Relaxed structures from a DFT study of these cases:
- a 2-atom Al cluster on bare tetragonal W2N(001), of the β-Mo2N type
- a single Al adatom on bare tetragonal W2N(001), of the β-Mo2N type
- a 3-atom Al cluster on bare tetragonal W2N(001), of the β-Mo2N type
- a 4-atom Al cluster on bare tetragonal W2N(001), of the β-Mo2N type
- a 5-atom Al cluster on bare tetragonal W2N(001), of the β-Mo2N type
- a 6-atom Al cluster on bare tetragonal W2N(001), of the β-Mo2N type

They can include metastable forms and reference structures, such as a clean host or a free molecule. Learned potentials proposed many of the starting structures, and made any amorphous part.

A slab (Al4N32W64), relaxed in PBEsol with the first 48 atoms held:
100
Lattice="12.1025 0 0 0 12.1025 0 0 0 24.8" pbc="T T F"
W 3.026 0 2
W 9.077 0 2
W 0 3.026 2
W 6.051 3.026 2
W 3.026 6.051 2
W 9.077 6.051 2
W 0 9.077 2
W 6.051 9.077 2
N 4.538 1.513 2.143
N 10.59 1.513 2.143
N 1.513 4.538 2.143
N 7.564 4.538 2.143
N 4.538 7.564 2.143
N 10.59 7.564 2.143
N 1.513 10.59 2.143
N 7.564 10.59 2.143
W 0 0 2.286
W 6.051 0 2.286
W 3.026 3.026 2.286
W 9.077 3.026 2.286
W 0 6.051 2.286
W 6.051 6.051 2.286
W 3.026 9.077 2.286
W 9.077 9.077 2.286
W 1.513 1.513 3.96
W 7.564 1.513 3.96
W 4.538 4.538 3.96
W 10.59 4.538 3.96
W 1.513 7.564 3.96
W 7.564 7.564 3.96
W 4.538 10.59 3.96
W 10.59 10.59 3.96
N 3.026 0 4.103
N 9.077 0 4.103
N 0 3.026 4.103
N 6.051 3.026 4.103
N 3.026 6.051 4.103
N 9.077 6.051 4.103
N 0 9.077 4.103
N 6.051 9.077 4.103
W 4.538 1.513 4.246
W 10.59 1.513 4.246
W 1.513 4.538 4.246
W 7.564 4.538 4.246
W 4.538 7.564 4.246
W 10.59 7.564 4.246
W 1.513 10.59 4.246
W 7.564 10.59 4.246
W 3.035 9.081 5.902
W 12.072 0.003 6.119
N 1.506 1.512 6.059
N 7.562 1.502 6.067
W 3.034 3.04 6.126
W 9.083 3.014 6.115
N 4.541 4.539 6.058
N 10.601 4.54 6.067
W 0.009 6.047 6.147
W 6.078 6.028 6.086
N 1.536 7.588 6.105
N 7.554 7.569 6.058
W 9.069 9.078 6.103
N 4.521 10.581 6.083
N 10.582 10.588 6.062
W 6.05 12.084 6.156
W 9.084 0.009 6.32
W 3.073 0.055 6.303
W 6.053 3.023 6.311
W 12.096 3.008 6.315
W 2.969 5.997 6.301
W 9.071 6.046 6.307
W 12.072 9.043 6.318
W 6.107 9.157 6.309
N 3.051 9.102 7.925
W 1.52 1.482 8.045
W 4.535 1.547 7.982
W 10.579 1.533 7.966
W 1.561 4.515 8.03
W 7.596 4.515 7.956
W 4.53 7.566 7.971
W 10.572 7.624 8.023
W 7.564 10.548 8.044
W 1.535 10.577 7.978
W 7.581 1.554 8.056
W 10.529 4.501 8.055
W 4.494 4.572 8.094
W 1.331 7.37 8.141
W 7.5 7.579 8.091
W 10.696 10.607 8.101
W 4.673 10.741 8.124
N 6.132 5.949 8.207
N 9.079 9.099 8.222
N 12.085 0.083 8.302
N 3.037 2.977 8.299
N 11.981 5.916 8.312
N 6.117 0.127 8.352
N 9.078 3.001 8.373
Al 3.07 6.127 9.687
Al 5.955 9.037 9.689
Al 0.087 9.099 9.695
Al 3.034 9.108 9.865

A slab (Al4N32W64), relaxed in PBEsol with the first 48 atoms held:
100
Lattice="12.1025 0 0 0 12.1025 0 0 0 24.8" pbc="T T F"
W 3.026 0 2
W 9.077 0 2
W 0 3.026 2
W 6.051 3.026 2
W 3.026 6.051 2
W 9.077 6.051 2
W 0 9.077 2
W 6.051 9.077 2
N 4.538 1.513 2.143
N 10.59 1.513 2.143
N 1.513 4.538 2.143
N 7.564 4.538 2.143
N 4.538 7.564 2.143
N 10.59 7.564 2.143
N 1.513 10.59 2.143
N 7.564 10.59 2.143
W 0 0 2.286
W 6.051 0 2.286
W 3.026 3.026 2.286
W 9.077 3.026 2.286
W 0 6.051 2.286
W 6.051 6.051 2.286
W 3.026 9.077 2.286
W 9.077 9.077 2.286
W 1.513 1.513 3.96
W 7.564 1.513 3.96
W 4.538 4.538 3.96
W 10.59 4.538 3.96
W 1.513 7.564 3.96
W 7.564 7.564 3.96
W 4.538 10.59 3.96
W 10.59 10.59 3.96
N 3.026 0 4.103
N 9.077 0 4.103
N 0 3.026 4.103
N 6.051 3.026 4.103
N 3.026 6.051 4.103
N 9.077 6.051 4.103
N 0 9.077 4.103
N 6.051 9.077 4.103
W 4.538 1.513 4.246
W 10.59 1.513 4.246
W 1.513 4.538 4.246
W 7.564 4.538 4.246
W 4.538 7.564 4.246
W 10.59 7.564 4.246
W 1.513 10.59 4.246
W 7.564 10.59 4.246
W 3.018 9.069 5.938
W 6.05 -0.001 6.128
W 12.099 0.032 6.112
N 1.511 1.522 6.07
N 7.559 1.508 6.07
W 3.008 3.015 6.136
W 9.077 3.027 6.125
N 4.539 4.545 6.059
N 10.595 4.543 6.071
W 6.083 6.048 6.112
N 1.52 7.571 6.077
N 7.573 7.562 6.07
W 9.066 9.06 6.136
N 4.521 10.572 6.068
N 10.596 10.591 6.059
W 0.017 6.068 6.16
W 3.052 0.017 6.305
W 9.095 0.008 6.316
W 6.06 3.044 6.316
W 12.101 3.033 6.329
W 2.974 6.005 6.318
W 9.084 6.049 6.329
W 12.056 9.024 6.318
W 6.068 9.103 6.305
N 3.018 9.069 7.942
W 4.496 1.512 8.016
W 10.57 1.516 7.969
W 1.514 4.525 7.991
W 7.567 4.518 7.97
W 4.548 7.58 7.977
W 10.577 7.565 7.991
W 7.563 10.547 8.015
W 1.529 10.599 7.977
W 1.56 1.427 8.112
W 7.608 1.556 8.063
W 10.587 4.536 8.065
W 4.538 4.551 8.051
W 1.419 7.47 8.121
W 7.478 7.611 8.112
W 10.602 10.59 8.05
W 4.672 10.723 8.12
N 12.036 0.027 8.276
N 6.147 0.096 8.281
N 3.003 3.068 8.304
N 6.079 5.984 8.276
N 9.12 9.054 8.303
N 9.101 3.049 8.356
N 12.054 6.002 8.408
Al 5.953 9.041 9.832
Al 2.99 12.003 9.832
Al 2.918 8.97 9.929
Al 4.574 10.624 11.3

A slab (Al4N32W64, net moment 0.3 μB), relaxed in r2SCAN+rVV10 with the first 48 atoms held:
100
Lattice="12.1025 0 0 0 12.1025 0 0 0 24.8" pbc="T T F"
W 3.026 0 2
W 9.077 0 2
W 0 3.026 2
W 6.051 3.026 2
W 3.026 6.051 2
W 9.077 6.051 2
W 0 9.077 2
W 6.051 9.077 2
N 4.538 1.513 2.143
N 10.59 1.513 2.143
N 1.513 4.538 2.143
N 7.564 4.538 2.143
N 4.538 7.564 2.143
N 10.59 7.564 2.143
N 1.513 10.59 2.143
N 7.564 10.59 2.143
W 0 0 2.286
W 6.051 0 2.286
W 3.026 3.026 2.286
W 9.077 3.026 2.286
W 0 6.051 2.286
W 6.051 6.051 2.286
W 3.026 9.077 2.286
W 9.077 9.077 2.286
W 1.513 1.513 3.96
W 7.564 1.513 3.96
W 4.538 4.538 3.96
W 10.59 4.538 3.96
W 1.513 7.564 3.96
W 7.564 7.564 3.96
W 4.538 10.59 3.96
W 10.59 10.59 3.96
N 3.026 0 4.103
N 9.077 0 4.103
N 0 3.026 4.103
N 6.051 3.026 4.103
N 3.026 6.051 4.103
N 9.077 6.051 4.103
N 0 9.077 4.103
N 6.051 9.077 4.103
W 4.538 1.513 4.246
W 10.59 1.513 4.246
W 1.513 4.538 4.246
W 7.564 4.538 4.246
W 4.538 7.564 4.246
W 10.59 7.564 4.246
W 1.513 10.59 4.246
W 7.564 10.59 4.246
W 3.034 9.081 5.881
W 12.065 0.004 6.126
N 1.503 1.509 6.064
N 7.559 1.501 6.073
W 3.037 3.04 6.121
W 9.082 3.015 6.118
N 4.545 4.54 6.06
N 10.603 4.543 6.073
W 6.085 6.023 6.079
N 1.544 7.595 6.118
N 7.553 7.567 6.063
W 9.069 9.073 6.07
N 4.513 10.575 6.093
N 10.574 10.586 6.071
W 0.011 6.049 6.154
W 6.048 12.085 6.163
W 9.084 0.013 6.34
W 3.086 0.069 6.321
W 6.051 3.018 6.328
W 12.097 3.008 6.331
W 2.952 5.979 6.324
W 9.072 6.045 6.324
W 12.062 9.036 6.339
W 6.121 9.176 6.328
N 3.057 9.102 7.913
W 4.529 1.548 7.992
W 10.573 1.539 7.969
W 1.57 4.515 8.043
W 7.6 4.512 7.959
W 4.528 7.571 7.977
W 10.567 7.645 8.032
W 1.542 10.571 7.984
W 1.519 1.479 8.056
W 7.582 1.558 8.068
W 10.523 4.502 8.066
W 4.484 4.581 8.109
W 7.474 7.573 8.105
W 7.569 10.531 8.053
W 10.733 10.632 8.119
W 4.688 10.754 8.14
N 6.132 5.938 8.211
W 1.311 7.356 8.158
N 9.08 9.102 8.195
N 12.094 0.102 8.335
N 3.037 2.974 8.313
N 11.964 5.901 8.337
N 6.131 0.143 8.38
N 9.078 2.999 8.404
Al 3.073 6.138 9.705
Al 5.946 9.032 9.713
Al 0.097 9.104 9.716
Al 3.036 9.108 9.84

A slab (Al4N32W64), relaxed in RPBE with the first 48 atoms held:
100
Lattice="12.1025 0 0 0 12.1025 0 0 0 24.8" pbc="T T F"
W 3.026 0 2
W 9.077 0 2
W 0 3.026 2
W 6.051 3.026 2
W 3.026 6.051 2
W 9.077 6.051 2
W 0 9.077 2
W 6.051 9.077 2
N 4.538 1.513 2.143
N 10.59 1.513 2.143
N 1.513 4.538 2.143
N 7.564 4.538 2.143
N 4.538 7.564 2.143
N 10.59 7.564 2.143
N 1.513 10.59 2.143
N 7.564 10.59 2.143
W 0 0 2.286
W 6.051 0 2.286
W 3.026 3.026 2.286
W 9.077 3.026 2.286
W 0 6.051 2.286
W 6.051 6.051 2.286
W 3.026 9.077 2.286
W 9.077 9.077 2.286
W 1.513 1.513 3.96
W 7.564 1.513 3.96
W 4.538 4.538 3.96
W 10.59 4.538 3.96
W 1.513 7.564 3.96
W 7.564 7.564 3.96
W 4.538 10.59 3.96
W 10.59 10.59 3.96
N 3.026 0 4.103
N 9.077 0 4.103
N 0 3.026 4.103
N 6.051 3.026 4.103
N 3.026 6.051 4.103
N 9.077 6.051 4.103
N 0 9.077 4.103
N 6.051 9.077 4.103
W 4.538 1.513 4.246
W 10.59 1.513 4.246
W 1.513 4.538 4.246
W 7.564 4.538 4.246
W 4.538 7.564 4.246
W 10.59 7.564 4.246
W 1.513 10.59 4.246
W 7.564 10.59 4.246
W 3.035 9.078 5.97
N 1.506 1.512 6.121
N 7.56 1.501 6.131
N 4.544 4.538 6.116
N 10.598 4.541 6.132
N 7.557 7.567 6.117
N 4.52 10.579 6.144
N 10.581 10.589 6.125
W 3.033 3.043 6.209
W 9.081 3.017 6.186
W 0.011 6.049 6.235
W 6.071 6.038 6.16
N 1.533 7.584 6.165
W 9.069 9.075 6.194
W 6.05 12.082 6.236
W 12.077 12.097 6.197
W 9.079 0.004 6.409
W 3.07 0.053 6.387
W 6.048 3.018 6.398
W 12.099 3.012 6.398
W 2.972 5.995 6.381
W 9.075 6.05 6.394
W 12.068 9.042 6.403
W 6.105 9.15 6.393
N 3.037 9.087 8.038
W 1.518 1.486 8.147
W 4.533 1.539 8.094
W 10.575 1.533 8.073
W 1.561 4.528 8.149
W 7.599 4.513 8.062
W 4.532 7.557 8.092
W 10.588 7.624 8.147
W 1.526 10.575 8.094
W 7.587 1.554 8.162
W 10.529 4.499 8.16
W 4.478 4.577 8.205
W 7.498 7.592 8.202
W 7.556 10.55 8.162
W 10.695 10.597 8.214
W 4.674 10.725 8.235
N 6.133 5.947 8.331
W 1.355 7.391 8.252
N 12.082 0.09 8.45
N 3.032 2.971 8.45
N 9.081 9.099 8.366
N 6.117 0.128 8.5
N 9.08 3 8.549
N 11.984 5.918 8.454
Al 3.079 6.129 9.888
Al 5.949 9.023 9.889
Al 0.091 9.107 9.898
Al 3.039 9.13 10.028

A slab (Al4N32W64, net moment 0.4 μB), relaxed in r2SCAN+rVV10 with the first 48 atoms held:
100
Lattice="12.1025 0 0 0 12.1025 0 0 0 24.8" pbc="T T F"
W 3.026 0 2
W 9.077 0 2
W 0 3.026 2
W 6.051 3.026 2
W 3.026 6.051 2
W 9.077 6.051 2
W 0 9.077 2
W 6.051 9.077 2
N 4.538 1.513 2.143
N 10.59 1.513 2.143
N 1.513 4.538 2.143
N 7.564 4.538 2.143
N 4.538 7.564 2.143
N 10.59 7.564 2.143
N 1.513 10.59 2.143
N 7.564 10.59 2.143
W 0 0 2.286
W 6.051 0 2.286
W 3.026 3.026 2.286
W 9.077 3.026 2.286
W 0 6.051 2.286
W 6.051 6.051 2.286
W 3.026 9.077 2.286
W 9.077 9.077 2.286
W 1.513 1.513 3.96
W 7.564 1.513 3.96
W 4.538 4.538 3.96
W 10.59 4.538 3.96
W 1.513 7.564 3.96
W 7.564 7.564 3.96
W 4.538 10.59 3.96
W 10.59 10.59 3.96
N 3.026 0 4.103
N 9.077 0 4.103
N 0 3.026 4.103
N 6.051 3.026 4.103
N 3.026 6.051 4.103
N 9.077 6.051 4.103
N 0 9.077 4.103
N 6.051 9.077 4.103
W 4.538 1.513 4.246
W 10.59 1.513 4.246
W 1.513 4.538 4.246
W 7.564 4.538 4.246
W 4.538 7.564 4.246
W 10.59 7.564 4.246
W 1.513 10.59 4.246
W 7.564 10.59 4.246
W 3.018 9.069 5.915
W 12.097 0.036 6.109
N 1.509 1.525 6.074
N 7.555 1.504 6.076
W 3.008 3.014 6.135
W 9.078 3.027 6.128
N 4.54 4.546 6.062
N 10.594 4.543 6.076
W 6.087 6.046 6.109
N 1.526 7.577 6.089
N 7.576 7.56 6.074
W 9.065 9.059 6.135
N 4.512 10.563 6.083
N 10.597 10.591 6.062
W 6.049 12.1 6.134
W 0.016 6.067 6.167
W 3.058 0.023 6.325
W 9.1 0.013 6.332
W 6.064 3.049 6.332
W 12.1 3.035 6.348
W 2.961 5.995 6.336
W 9.086 6.049 6.348
W 12.047 9.012 6.336
W 6.074 9.109 6.324
N 3.019 9.071 7.927
W 4.488 1.515 8.024
W 10.567 1.515 7.973
W 1.519 4.525 7.997
W 7.566 4.515 7.973
W 4.544 7.584 7.982
W 10.576 7.57 7.996
W 7.566 10.539 8.024
W 1.532 10.596 7.981
W 1.566 1.407 8.129
W 7.617 1.565 8.075
W 10.588 4.538 8.079
W 4.542 4.553 8.06
W 1.406 7.457 8.142
W 7.458 7.617 8.129
W 10.604 10.593 8.06
W 4.698 10.749 8.139
N 12.029 0.029 8.29
N 6.168 0.117 8.306
N 2.999 3.071 8.318
N 6.08 5.978 8.29
N 9.122 9.05 8.317
N 9.108 3.057 8.384
N 12.045 5.993 8.446
Al 2.918 8.97 9.901
Al 5.933 9.028 9.859
Al 2.977 11.984 9.858
Al 4.571 10.621 11.297

A slab (Al4N32W64), relaxed in RPBE with the first 48 atoms held:
100
Lattice="12.1025 0 0 0 12.1025 0 0 0 24.8" pbc="T T F"
W 3.026 0 2
W 9.077 0 2
W 0 3.026 2
W 6.051 3.026 2
W 3.026 6.051 2
W 9.077 6.051 2
W 0 9.077 2
W 6.051 9.077 2
N 4.538 1.513 2.143
N 10.59 1.513 2.143
N 1.513 4.538 2.143
N 7.564 4.538 2.143
N 4.538 7.564 2.143
N 10.59 7.564 2.143
N 1.513 10.59 2.143
N 7.564 10.59 2.143
W 0 0 2.286
W 6.051 0 2.286
W 3.026 3.026 2.286
W 9.077 3.026 2.286
W 0 6.051 2.286
W 6.051 6.051 2.286
W 3.026 9.077 2.286
W 9.077 9.077 2.286
W 1.513 1.513 3.96
W 7.564 1.513 3.96
W 4.538 4.538 3.96
W 10.59 4.538 3.96
W 1.513 7.564 3.96
W 7.564 7.564 3.96
W 4.538 10.59 3.96
W 10.59 10.59 3.96
N 3.026 0 4.103
N 9.077 0 4.103
N 0 3.026 4.103
N 6.051 3.026 4.103
N 3.026 6.051 4.103
N 9.077 6.051 4.103
N 0 9.077 4.103
N 6.051 9.077 4.103
W 4.538 1.513 4.246
W 10.59 1.513 4.246
W 1.513 4.538 4.246
W 7.564 4.538 4.246
W 4.538 7.564 4.246
W 10.59 7.564 4.246
W 1.513 10.59 4.246
W 7.564 10.59 4.246
W 3.02 9.071 6.01
N 1.51 1.521 6.135
N 7.56 1.508 6.135
N 4.538 4.543 6.122
N 10.597 4.545 6.135
N 1.522 7.574 6.136
N 7.572 7.561 6.134
N 4.525 10.576 6.127
N 10.594 10.59 6.122
W 0.003 0.029 6.192
W 3.009 3.01 6.219
W 9.08 3.029 6.201
W 0.016 6.067 6.231
W 6.08 6.054 6.192
W 9.061 9.06 6.218
W 6.045 12.097 6.218
W 3.05 0.018 6.394
W 9.095 0.01 6.398
W 0 3.036 6.422
W 6.061 3.043 6.398
W 2.979 6.007 6.402
W 9.088 6.051 6.421
W 12.058 9.03 6.402
W 6.069 9.101 6.394
W 4.497 1.507 8.133
W 10.569 1.519 8.082
W 1.515 4.531 8.104
W 7.57 4.518 8.082
W 4.552 7.579 8.096
W 10.582 7.567 8.103
N 3.024 9.075 8.054
W 7.558 10.548 8.133
W 1.528 10.603 8.096
W 1.569 1.421 8.231
W 7.609 1.558 8.166
W 4.542 4.545 8.153
W 10.588 4.537 8.174
W 1.42 7.471 8.232
W 7.472 7.621 8.23
W 10.596 10.594 8.152
W 4.655 10.707 8.235
N 12.03 0.027 8.423
N 6.147 0.096 8.428
N 6.078 5.979 8.423
N 3.004 3.074 8.453
N 9.102 3.05 8.524
N 9.125 9.055 8.452
N 12.053 6.002 8.571
Al 5.943 9.038 10.03
Al 2.986 11.994 10.03
Al 2.886 8.938 10.091
Al 4.529 10.58 11.557

A slab (Al5N32W64), relaxed in PBEsol with the first 48 atoms held:
101
Lattice="12.1025 0 0 0 12.1025 0 0 0 24.8" pbc="T T F"
W 3.026 0 2
W 9.077 0 2
W 0 3.026 2
W 6.051 3.026 2
W 3.026 6.051 2
W 9.077 6.051 2
W 0 9.077 2
W 6.051 9.077 2
N 4.538 1.513 2.143
N 10.59 1.513 2.143
N 1.513 4.538 2.143
N 7.564 4.538 2.143
N 4.538 7.564 2.143
N 10.59 7.564 2.143
N 1.513 10.59 2.143
N 7.564 10.59 2.143
W 0 0 2.286
W 6.051 0 2.286
W 3.026 3.026 2.286
W 9.077 3.026 2.286
W 0 6.051 2.286
W 6.051 6.051 2.286
W 3.026 9.077 2.286
W 9.077 9.077 2.286
W 1.513 1.513 3.96
W 7.564 1.513 3.96
W 4.538 4.538 3.96
W 10.59 4.538 3.96
W 1.513 7.564 3.96
W 7.564 7.564 3.96
W 4.538 10.59 3.96
W 10.59 10.59 3.96
N 3.026 0 4.103
N 9.077 0 4.103
N 0 3.026 4.103
N 6.051 3.026 4.103
N 3.026 6.051 4.103
N 9.077 6.051 4.103
N 0 9.077 4.103
N 6.051 9.077 4.103
W 4.538 1.513 4.246
W 10.59 1.513 4.246
W 1.513 4.538 4.246
W 7.564 4.538 4.246
W 4.538 7.564 4.246
W 10.59 7.564 4.246
W 1.513 10.59 4.246
W 7.564 10.59 4.246
W 0 0 5.88
W 6.051 0 6.108
N 1.491 1.491 6.106
N 7.567 1.512 6.056
W 9.053 3.05 6.093
N 4.532 4.532 6.062
N 10.59 4.535 6.056
W 0 6.051 6.108
W 6.051 6.051 6.106
N 1.512 7.567 6.056
N 7.571 7.571 6.062
W 3.05 9.053 6.093
N 4.535 10.59 6.056
N 10.612 10.612 6.106
W 3.02 3.02 6.151
W 9.082 9.082 6.151
W 3.083 0.063 6.303
W 6.056 3.027 6.306
W 0.063 3.083 6.303
W 9.075 6.046 6.306
W 3.028 6.056 6.306
W 12.04 9.019 6.302
W 6.046 9.075 6.306
W 9.019 12.04 6.303
N 0 0 7.91
W 4.556 1.465 8.031
W 10.603 1.5 7.974
W 1.465 4.556 8.031
W 4.587 4.587 8.048
W 7.532 4.57 7.951
W 4.57 7.533 7.951
W 7.516 7.516 8.048
W 10.638 7.546 8.031
W 1.5 10.603 7.973
W 7.546 10.638 8.031
W 7.631 1.503 8.088
W 1.701 1.701 8.144
W 10.6 4.473 8.088
W 1.503 7.631 8.088
W 10.402 10.402 8.144
W 4.473 10.6 8.088
N 6.052 0 8.233
N 8.98 3.123 8.229
N 0 6.052 8.233
N 3.123 8.98 8.228
N 3.159 3.158 8.315
N 8.944 8.944 8.316
N 6.051 6.051 8.385
Al 9.147 0.042 9.683
Al 12.061 2.955 9.683
Al 0.042 9.147 9.683
Al 2.956 12.061 9.683
Al 0 0 9.845

A slab (Al5N32W64), relaxed in PBEsol with the first 48 atoms held:
101
Lattice="12.1025 0 0 0 12.1025 0 0 0 24.8" pbc="T T F"
W 3.026 0 2
W 9.077 0 2
W 0 3.026 2
W 6.051 3.026 2
W 3.026 6.051 2
W 9.077 6.051 2
W 0 9.077 2
W 6.051 9.077 2
N 4.538 1.513 2.143
N 10.59 1.513 2.143
N 1.513 4.538 2.143
N 7.564 4.538 2.143
N 4.538 7.564 2.143
N 10.59 7.564 2.143
N 1.513 10.59 2.143
N 7.564 10.59 2.143
W 0 0 2.286
W 6.051 0 2.286
W 3.026 3.026 2.286
W 9.077 3.026 2.286
W 0 6.051 2.286
W 6.051 6.051 2.286
W 3.026 9.077 2.286
W 9.077 9.077 2.286
W 1.513 1.513 3.96
W 7.564 1.513 3.96
W 4.538 4.538 3.96
W 10.59 4.538 3.96
W 1.513 7.564 3.96
W 7.564 7.564 3.96
W 4.538 10.59 3.96
W 10.59 10.59 3.96
N 3.026 0 4.103
N 9.077 0 4.103
N 0 3.026 4.103
N 6.051 3.026 4.103
N 3.026 6.051 4.103
N 9.077 6.051 4.103
N 0 9.077 4.103
N 6.051 9.077 4.103
W 4.538 1.513 4.246
W 10.59 1.513 4.246
W 1.513 4.538 4.246
W 7.564 4.538 4.246
W 4.538 7.564 4.246
W 10.59 7.564 4.246
W 1.513 10.59 4.246
W 7.564 10.59 4.246
W 9.072 9.071 5.918
W 6.052 0.035 6.123
N 1.514 1.504 6.067
N 7.563 1.522 6.067
W 3.035 3.018 6.12
W 9.067 3.026 6.109
N 4.548 4.544 6.068
N 10.587 4.545 6.058
W 0.029 6.023 6.082
N 1.514 7.562 6.067
N 7.575 7.582 6.083
W 3.005 9.069 6.142
N 4.539 10.6 6.064
N 10.572 10.572 6.073
W 0.004 12.09 6.136
W 6.068 6.053 6.153
W 3.042 0.008 6.321
W 9.109 0.019 6.305
W 0.01 3.037 6.309
W 6.038 3.017 6.326
W 8.998 5.998 6.313
W 3.027 6.055 6.319
W 6.001 9.037 6.311
W 0.05 9.141 6.293
N 9.082 9.076 7.939
W 4.527 1.522 7.972
W 10.546 1.517 8.01
W 1.534 4.516 7.96
W 7.609 4.542 8.047
W 4.503 7.571 7.984
W 10.605 7.576 7.957
W 1.511 10.556 8.026
W 7.593 10.587 7.982
W 7.579 1.388 8.11
W 1.534 1.57 8.056
W 4.499 4.522 8.058
W 10.568 4.602 8.091
W 7.416 7.442 8.127
W 1.457 7.648 8.107
W 4.56 10.575 8.051
W 10.736 10.739 8.123
N 9.065 3.016 8.226
N 0.098 5.981 8.197
N 5.974 0.01 8.304
N 0.106 0.098 8.304
N 3.063 9.079 8.328
N 3.046 3.018 8.369
N 5.924 5.996 8.354
Al 9.119 6.143 9.683
Al 11.964 8.999 9.847
Al 9.044 12.018 9.848
Al 8.985 8.978 9.917
Al 10.597 10.62 11.303

A slab (Al5N32W64, net moment 0.5 μB), relaxed in r2SCAN+rVV10 with the first 48 atoms held:
101
Lattice="12.1025 0 0 0 12.1025 0 0 0 24.8" pbc="T T F"
W 3.026 0 2
W 9.077 0 2
W 0 3.026 2
W 6.051 3.026 2
W 3.026 6.051 2
W 9.077 6.051 2
W 0 9.077 2
W 6.051 9.077 2
N 4.538 1.513 2.143
N 10.59 1.513 2.143
N 1.513 4.538 2.143
N 7.564 4.538 2.143
N 4.538 7.564 2.143
N 10.59 7.564 2.143
N 1.513 10.59 2.143
N 7.564 10.59 2.143
W 0 0 2.286
W 6.051 0 2.286
W 3.026 3.026 2.286
W 9.077 3.026 2.286
W 0 6.051 2.286
W 6.051 6.051 2.286
W 3.026 9.077 2.286
W 9.077 9.077 2.286
W 1.513 1.513 3.96
W 7.564 1.513 3.96
W 4.538 4.538 3.96
W 10.59 4.538 3.96
W 1.513 7.564 3.96
W 7.564 7.564 3.96
W 4.538 10.59 3.96
W 10.59 10.59 3.96
N 3.026 0 4.103
N 9.077 0 4.103
N 0 3.026 4.103
N 6.051 3.026 4.103
N 3.026 6.051 4.103
N 9.077 6.051 4.103
N 0 9.077 4.103
N 6.051 9.077 4.103
W 4.538 1.513 4.246
W 10.59 1.513 4.246
W 1.513 4.538 4.246
W 7.564 4.538 4.246
W 4.538 7.564 4.246
W 10.59 7.564 4.246
W 1.513 10.59 4.246
W 7.564 10.59 4.246
W 0 0 5.864
W 6.051 0 6.081
N 1.485 1.485 6.119
N 7.568 1.513 6.06
W 9.047 3.056 6.098
N 4.53 4.53 6.067
N 10.59 4.534 6.06
W 0 6.051 6.082
W 6.051 6.051 6.108
N 1.513 7.568 6.06
N 7.573 7.572 6.067
W 3.055 9.047 6.098
N 4.535 10.59 6.06
N 10.617 10.617 6.118
W 3.019 3.019 6.158
W 9.084 9.084 6.158
W 3.101 0.082 6.324
W 6.054 3.027 6.324
W 0.082 3.102 6.324
W 9.075 6.048 6.324
W 3.027 6.054 6.324
W 12.021 9.001 6.324
W 6.049 9.075 6.324
W 9.001 12.02 6.324
N -0.001 0 7.9
W 4.559 1.45 8.042
W 10.607 1.495 7.983
W 1.45 4.559 8.043
W 7.526 4.577 7.956
W 4.577 7.525 7.956
W 10.654 7.544 8.042
W 1.495 10.607 7.983
W 7.544 10.653 8.042
W 7.655 1.508 8.103
W 10.594 4.449 8.103
W 4.587 4.587 8.058
W 7.516 7.516 8.058
W 1.508 7.655 8.103
W 4.448 10.594 8.103
N 6.051 0 8.215
W 1.712 1.712 8.163
N 8.973 3.13 8.25
N 0 6.051 8.215
N 3.13 8.973 8.25
W 10.391 10.391 8.163
N 3.172 3.172 8.34
N 8.931 8.931 8.34
N 6.051 6.051 8.414
Al 9.154 0.046 9.705
Al 12.056 2.948 9.704
Al 0.046 9.154 9.706
Al 2.948 12.056 9.704
Al 0 0 9.822

A slab (Al5N32W64), relaxed in RPBE with the first 48 atoms held:
101
Lattice="12.1025 0 0 0 12.1025 0 0 0 24.8" pbc="T T F"
W 3.026 0 2
W 9.077 0 2
W 0 3.026 2
W 6.051 3.026 2
W 3.026 6.051 2
W 9.077 6.051 2
W 0 9.077 2
W 6.051 9.077 2
N 4.538 1.513 2.143
N 10.59 1.513 2.143
N 1.513 4.538 2.143
N 7.564 4.538 2.143
N 4.538 7.564 2.143
N 10.59 7.564 2.143
N 1.513 10.59 2.143
N 7.564 10.59 2.143
W 0 0 2.286
W 6.051 0 2.286
W 3.026 3.026 2.286
W 9.077 3.026 2.286
W 0 6.051 2.286
W 6.051 6.051 2.286
W 3.026 9.077 2.286
W 9.077 9.077 2.286
W 1.513 1.513 3.96
W 7.564 1.513 3.96
W 4.538 4.538 3.96
W 10.59 4.538 3.96
W 1.513 7.564 3.96
W 7.564 7.564 3.96
W 4.538 10.59 3.96
W 10.59 10.59 3.96
N 3.026 0 4.103
N 9.077 0 4.103
N 0 3.026 4.103
N 6.051 3.026 4.103
N 3.026 6.051 4.103
N 9.077 6.051 4.103
N 0 9.077 4.103
N 6.051 9.077 4.103
W 4.538 1.513 4.246
W 10.59 1.513 4.246
W 1.513 4.538 4.246
W 7.564 4.538 4.246
W 4.538 7.564 4.246
W 10.59 7.564 4.246
W 1.513 10.59 4.246
W 7.564 10.59 4.246
W 0 0 5.944
N 7.567 1.514 6.114
N 4.532 4.532 6.126
N 10.589 4.536 6.114
N 1.514 7.567 6.114
N 7.571 7.571 6.125
N 4.536 10.589 6.114
W 6.051 0 6.197
N 1.491 1.491 6.174
W 3.02 3.02 6.238
W 9.062 3.041 6.17
W 0 6.051 6.197
W 6.051 6.051 6.171
W 3.041 9.062 6.17
W 9.082 9.083 6.238
N 10.612 10.612 6.173
W 3.087 0.064 6.385
W 6.051 3.022 6.391
W 0.064 3.087 6.385
W 3.022 6.051 6.391
W 9.081 6.051 6.391
W 12.039 9.016 6.385
W 6.051 9.081 6.391
W 9.016 12.039 6.385
N 0 0 8.019
W 10.599 1.504 8.094
W 7.528 4.575 8.056
W 4.575 7.528 8.056
W 1.504 10.599 8.094
W 4.545 1.466 8.151
W 7.635 1.491 8.197
W 1.466 4.545 8.151
W 10.612 4.467 8.197
W 4.591 4.591 8.153
W 7.512 7.512 8.153
W 1.491 7.635 8.197
W 10.637 7.558 8.151
W 4.468 10.612 8.197
W 7.558 10.637 8.151
W 1.686 1.686 8.259
W 10.417 10.417 8.259
N 6.051 0 8.376
N 8.976 3.127 8.358
N 0 6.051 8.376
N 3.127 8.976 8.358
N 3.159 3.159 8.459
N 8.943 8.944 8.459
N 6.051 6.051 8.57
Al 9.148 0.053 9.882
Al 12.049 2.954 9.882
Al 0.053 9.148 9.882
Al 2.954 12.049 9.882
Al 0 0 10.008
